Relaxed structures from a DFT study of BH2OC(CH3)(CHC(CH3)(O)) adsorbed on Co(0001)

They can include metastable forms and reference structures, such as a clean host or a free molecule. Learned potentials proposed many of the starting structures, and made any amorphous part.

A slab (BC5Co64H9O2, net moment 102.3 μB), relaxed in rev-vdW-DF2 with the first 32 atoms held:
81
Lattice="9.913 0 0 -4.9565 8.5849 0 0 0 22.5" pbc="T T F"
Co 0 1.431 6
Co 2.478 1.431 6
Co 4.957 1.431 6
Co 7.435 1.431 6
Co -1.239 3.577 6
Co 1.239 3.577 6
Co 3.717 3.577 6
Co 6.196 3.577 6
Co -2.478 5.723 6
Co 0 5.723 6
Co 2.478 5.723 6
Co 4.957 5.723 6
Co -3.717 7.87 6
Co -1.239 7.87 6
Co 1.239 7.87 6
Co 3.717 7.87 6
Co 1.239 0.715 8.001
Co 3.717 0.715 8.001
Co 6.196 0.715 8.001
Co 8.674 0.715 8.001
Co 0 2.862 8.001
Co 2.478 2.862 8.001
Co 4.957 2.862 8.001
Co 7.435 2.862 8.001
Co -1.239 5.008 8.001
Co 1.239 5.008 8.001
Co 3.717 5.008 8.001
Co 6.196 5.008 8.001
Co -2.478 7.154 8.001
Co 0 7.154 8.001
Co 2.478 7.154 8.001
Co 4.957 7.154 8.001
Co 0.001 1.444 10.04
Co 4.944 1.414 10.046
Co 7.436 1.43 10.03
Co -1.23 3.586 10.031
Co 1.255 3.566 10.048
Co 6.201 3.576 10.021
Co -2.465 5.722 10.043
Co -0.004 5.716 10.021
Co 2.494 5.718 10.031
Co 4.949 5.715 10.036
Co -3.723 7.874 10.007
Co -1.251 7.876 10.045
Co 1.234 7.866 10.022
Co 3.718 7.876 10.025
Co 2.493 1.432 10.056
Co 3.716 3.572 10.057
Co 1.207 0.733 11.945
Co 2.488 7.178 11.943
Co 6.226 0.718 11.962
Co 8.675 0.727 11.972
Co 5.004 2.831 11.951
Co -0.008 2.883 11.997
Co 7.437 2.864 11.956
Co 3.739 4.97 12.049
Co 6.189 4.984 11.954
Co 1.231 5.061 11.961
Co -2.576 7.139 11.977
Co 4.922 7.147 11.95
Co 0.007 7.159 11.96
Co 3.737 0.711 12.081
Co 2.498 2.839 12.052
Co -1.257 5.022 12.063
B -1.419 7.72 13.519
O 2.723 4.05 13.639
H -2.687 7.324 13.602
C 0.361 4.534 13.8
H 3.71 0.343 13.879
C 1.75 4.964 13.927
H 0.193 3.455 14.033
C -0.828 5.381 13.995
O -0.507 6.788 14.114
H 3.202 6.409 14.585
H -2.043 3.871 14.935
H -2.789 5.486 14.926
C 2.211 6.034 14.884
C -1.838 4.947 15.032
H 1.506 6.866 14.956
H 2.315 5.572 15.883
H -1.433 5.141 16.043

A slab (BC5Co64H9O2, net moment 102.4 μB), relaxed in rev-vdW-DF2 with the first 32 atoms held:
81
Lattice="9.913 0 0 -4.9565 8.5849 0 0 0 22.5" pbc="T T F"
Co 0 1.431 6
Co 2.478 1.431 6
Co 4.957 1.431 6
Co 7.435 1.431 6
Co -1.239 3.577 6
Co 1.239 3.577 6
Co 3.717 3.577 6
Co 6.196 3.577 6
Co -2.478 5.723 6
Co 0 5.723 6
Co 2.478 5.723 6
Co 4.957 5.723 6
Co -3.717 7.87 6
Co -1.239 7.87 6
Co 1.239 7.87 6
Co 3.717 7.87 6
Co 1.239 0.715 8.001
Co 3.717 0.715 8.001
Co 6.196 0.715 8.001
Co 8.674 0.715 8.001
Co 0 2.862 8.001
Co 2.478 2.862 8.001
Co 4.957 2.862 8.001
Co 7.435 2.862 8.001
Co -1.239 5.008 8.001
Co 1.239 5.008 8.001
Co 3.717 5.008 8.001
Co 6.196 5.008 8.001
Co -2.478 7.154 8.001
Co 0 7.154 8.001
Co 2.478 7.154 8.001
Co 4.957 7.154 8.001
Co 0.004 1.415 10.043
Co 2.467 1.417 10.045
Co 4.96 1.437 10.025
Co 7.435 1.432 10.023
Co -1.233 3.585 10.031
Co 1.24 3.564 10.004
Co 3.719 3.573 10.018
Co 6.197 3.586 10.037
Co -2.463 5.717 10.019
Co -0.001 5.701 10.046
Co 2.48 5.732 10.05
Co -1.228 7.871 10.005
Co 1.252 7.862 10.049
Co 4.966 5.733 10.051
Co -3.72 7.865 10.059
Co 3.714 7.854 10.067
Co 3.744 0.738 11.946
Co 2.488 2.833 11.949
Co -0.008 2.865 11.941
Co 3.755 4.989 11.949
Co 8.623 0.748 11.957
Co 6.188 0.752 11.963
Co 4.96 2.879 11.968
Co 7.439 2.868 11.961
Co 1.285 4.941 11.978
Co 6.224 5.013 11.993
Co -2.417 7.197 11.961
Co 0.005 7.159 11.954
Co 1.191 0.729 12.052
Co -1.243 5.012 12.076
Co 4.921 7.144 12.052
Co 2.46 7.166 12.084
B 1.194 6.218 13.533
H 1.473 4.922 13.61
O -4.074 7.967 13.622
C -2.457 6.172 13.8
H 2.154 6.967 13.896
C -2.785 7.596 13.904
H 6.609 5.49 14.043
C -1.13 5.571 14.006
O -0.072 6.549 14.12
H 2.652 0.992 14.592
H -1.834 3.765 14.945
H -0.062 3.921 14.932
H -1.026 8.364 14.931
C -2.106 8.531 14.873
C -1.002 4.478 15.041
H -2.543 8.363 15.874
H -1.032 4.925 16.053

A slab (BC5Co64H9O2, net moment 102.3 μB), relaxed in rev-vdW-DF2 with the first 32 atoms held:
81
Lattice="9.913 0 0 -4.9565 8.5849 0 0 0 22.5" pbc="T T F"
Co 0 1.431 6
Co 2.478 1.431 6
Co 4.957 1.431 6
Co 7.435 1.431 6
Co -1.239 3.577 6
Co 1.239 3.577 6
Co 3.717 3.577 6
Co 6.196 3.577 6
Co -2.478 5.723 6
Co 0 5.723 6
Co 2.478 5.723 6
Co 4.957 5.723 6
Co -3.717 7.87 6
Co -1.239 7.87 6
Co 1.239 7.87 6
Co 3.717 7.87 6
Co 1.239 0.715 8.001
Co 3.717 0.715 8.001
Co 6.196 0.715 8.001
Co 8.674 0.715 8.001
Co 0 2.862 8.001
Co 2.478 2.862 8.001
Co 4.957 2.862 8.001
Co 7.435 2.862 8.001
Co -1.239 5.008 8.001
Co 1.239 5.008 8.001
Co 3.717 5.008 8.001
Co 6.196 5.008 8.001
Co -2.478 7.154 8.001
Co 0 7.154 8.001
Co 2.478 7.154 8.001
Co 4.957 7.154 8.001
Co 0.017 1.43 10.031
Co 2.474 1.425 10.022
Co 4.955 1.421 10.021
Co 7.438 1.429 10.03
Co -1.224 3.567 10.041
Co 1.241 3.592 10.048
Co 3.724 3.587 10.032
Co 6.204 3.571 10.024
Co -2.473 5.712 10.005
Co 4.95 5.717 10.036
Co -3.708 7.878 10.044
Co -1.236 7.85 10.045
Co 1.224 7.861 10.044
Co 3.723 7.87 10.021
Co 0.012 5.73 10.056
Co 2.477 5.718 10.058
Co 4.987 2.855 11.942
Co -1.236 4.973 11.947
Co 6.176 4.981 11.948
Co 2.479 7.208 11.95
Co 3.728 0.719 11.962
Co 6.215 0.739 11.961
Co 8.68 0.714 11.956
Co 0.017 2.844 11.998
Co 2.524 2.828 11.959
Co 7.448 2.856 11.973
Co -2.535 7.074 11.976
Co 4.933 7.159 11.957
Co 1.244 0.693 12.065
Co 1.232 5.036 12.052
Co 3.702 5.042 12.051
Co 0.011 7.175 12.079
B -1.456 7.794 13.518
O 2.38 4.636 13.642
H -2.426 6.894 13.607
C 1.627 2.341 13.793
C 2.688 3.337 13.925
H -0.322 7.339 13.875
C 1.771 0.89 13.997
H 0.606 2.733 14.024
O 3.153 0.469 14.11
H 4.652 3.891 14.605
H -0.138 0.591 14.945
H 4.224 2.182 14.949
C 3.84 3.204 14.888
H -4.067 7.724 14.933
C 0.897 0.233 15.039
H 3.48 3.506 15.889
H 1.27 0.486 16.049

A slab (BC5Co64H9O2, net moment 102.7 μB), relaxed in rev-vdW-DF2 with the first 32 atoms held:
81
Lattice="9.913 0 0 -4.9565 8.5849 0 0 0 22.5" pbc="T T F"
Co 0 1.431 6
Co 2.478 1.431 6
Co 4.957 1.431 6
Co 7.435 1.431 6
Co -1.239 3.577 6
Co 1.239 3.577 6
Co 3.717 3.577 6
Co 6.196 3.577 6
Co -2.478 5.723 6
Co 0 5.723 6
Co 2.478 5.723 6
Co 4.957 5.723 6
Co -3.717 7.87 6
Co -1.239 7.87 6
Co 1.239 7.87 6
Co 3.717 7.87 6
Co 1.239 0.715 8.001
Co 3.717 0.715 8.001
Co 6.196 0.715 8.001
Co 8.674 0.715 8.001
Co 0 2.862 8.001
Co 2.478 2.862 8.001
Co 4.957 2.862 8.001
Co 7.435 2.862 8.001
Co -1.239 5.008 8.001
Co 1.239 5.008 8.001
Co 3.717 5.008 8.001
Co 6.196 5.008 8.001
Co -2.478 7.154 8.001
Co 0 7.154 8.001
Co 2.478 7.154 8.001
Co 4.957 7.154 8.001
Co 0.011 1.423 10.033
Co 2.484 1.433 10.043
Co 7.441 1.419 10.002
Co -1.232 3.591 10.04
Co 1.256 3.576 10.029
Co 3.729 3.562 10.049
Co 6.194 3.555 10.043
Co -2.466 5.71 10.048
Co -0.012 5.713 10.049
Co 2.481 5.722 10.028
Co 4.966 5.718 10.021
Co -3.709 7.875 10.036
Co -1.229 7.885 10.043
Co 1.243 7.863 10.033
Co 3.724 7.862 10.029
Co 4.951 1.43 10.053
Co 0.026 2.859 11.939
Co 3.704 5.028 11.947
Co -2.47 7.151 11.947
Co 1.232 0.69 12.01
Co 6.205 0.717 11.955
Co 8.694 0.686 11.955
Co 7.507 2.804 11.959
Co 2.48 2.889 11.999
Co 1.24 5.012 11.959
Co 6.192 5.02 11.964
Co 0.013 7.146 11.966
Co 2.478 7.16 11.967
Co 4.965 7.158 11.953
Co 3.751 0.69 12.068
Co 4.985 2.916 12.076
Co -1.242 5.021 12.101
B 7.407 4.029 13.537
O 2.691 1.642 13.595
H 7.763 2.728 13.561
H -1.536 4.774 13.896
C 3.894 1.224 14.046
C 5.058 2.116 13.985
C 5.006 3.564 14.028
O 6.202 4.304 14.25
H 5.989 1.636 14.316
H 3.744 5.308 14.351
H 2.942 3.742 14.693
C 3.892 4.286 14.748
H -1.877 7.968 14.811
C 3.87 0.107 15.053
H -0.119 8.17 15.085
H 4.187 4.395 15.807
H 3.668 0.524 16.057

A slab (BC5Co64H9O2, net moment 102.7 μB), relaxed in rev-vdW-DF2 with the first 32 atoms held:
81
Lattice="9.913 0 0 -4.9565 8.5849 0 0 0 22.5" pbc="T T F"
Co 0 1.431 6
Co 2.478 1.431 6
Co 4.957 1.431 6
Co 7.435 1.431 6
Co -1.239 3.577 6
Co 1.239 3.577 6
Co 3.717 3.577 6
Co 6.196 3.577 6
Co -2.478 5.723 6
Co 0 5.723 6
Co 2.478 5.723 6
Co 4.957 5.723 6
Co -3.717 7.87 6
Co -1.239 7.87 6
Co 1.239 7.87 6
Co 3.717 7.87 6
Co 1.239 0.715 8.001
Co 3.717 0.715 8.001
Co 6.196 0.715 8.001
Co 8.674 0.715 8.001
Co 0 2.862 8.001
Co 2.478 2.862 8.001
Co 4.957 2.862 8.001
Co 7.435 2.862 8.001
Co -1.239 5.008 8.001
Co 1.239 5.008 8.001
Co 3.717 5.008 8.001
Co 6.196 5.008 8.001
Co -2.478 7.154 8.001
Co 0 7.154 8.001
Co 2.478 7.154 8.001
Co 4.957 7.154 8.001
Co 0.008 1.434 10.022
Co 2.482 1.427 10.04
Co 4.939 1.418 10.041
Co 7.437 1.427 10.017
Co -1.237 3.574 10.025
Co 3.718 3.573 10.023
Co 6.192 3.565 10.015
Co -2.475 5.731 10.02
Co 0.016 5.72 10.039
Co -3.719 7.86 10.045
Co -1.254 7.876 10.045
Co 1.254 7.866 10.007
Co 3.73 7.857 10.039
Co 1.242 3.602 10.059
Co 2.472 5.705 10.082
Co 4.954 5.723 10.051
Co 6.218 0.741 11.94
Co 8.676 0.742 11.949
Co -1.251 4.971 11.941
Co 6.227 4.957 11.934
Co 0.027 7.191 11.928
Co 1.212 0.729 11.952
Co 7.437 2.85 11.956
Co 0.005 2.853 11.966
Co 2.471 2.875 11.958
Co 4.965 2.851 11.96
Co 3.76 4.951 12.02
Co -2.514 7.106 12.022
Co 2.462 7.196 11.992
Co 4.965 7.161 12.043
Co 3.704 0.744 12.066
Co 1.166 5.026 12.168
O 3.91 6.25 13.527
B -1.292 7.776 13.511
H -2.411 7.153 13.733
H 3.638 0.442 13.806
C 2.677 6.726 13.931
C 1.695 5.629 14.081
C 0.294 5.84 14.117
O -0.084 7.193 14.064
H 2.076 4.696 14.519
H -1.655 4.932 14.498
H 3.508 8.574 14.663
H -0.251 3.926 14.931
C -0.633 4.955 14.907
C 2.747 7.835 14.953
H 1.778 8.338 15.06
H -0.693 5.347 15.94
H 3.032 7.407 15.933
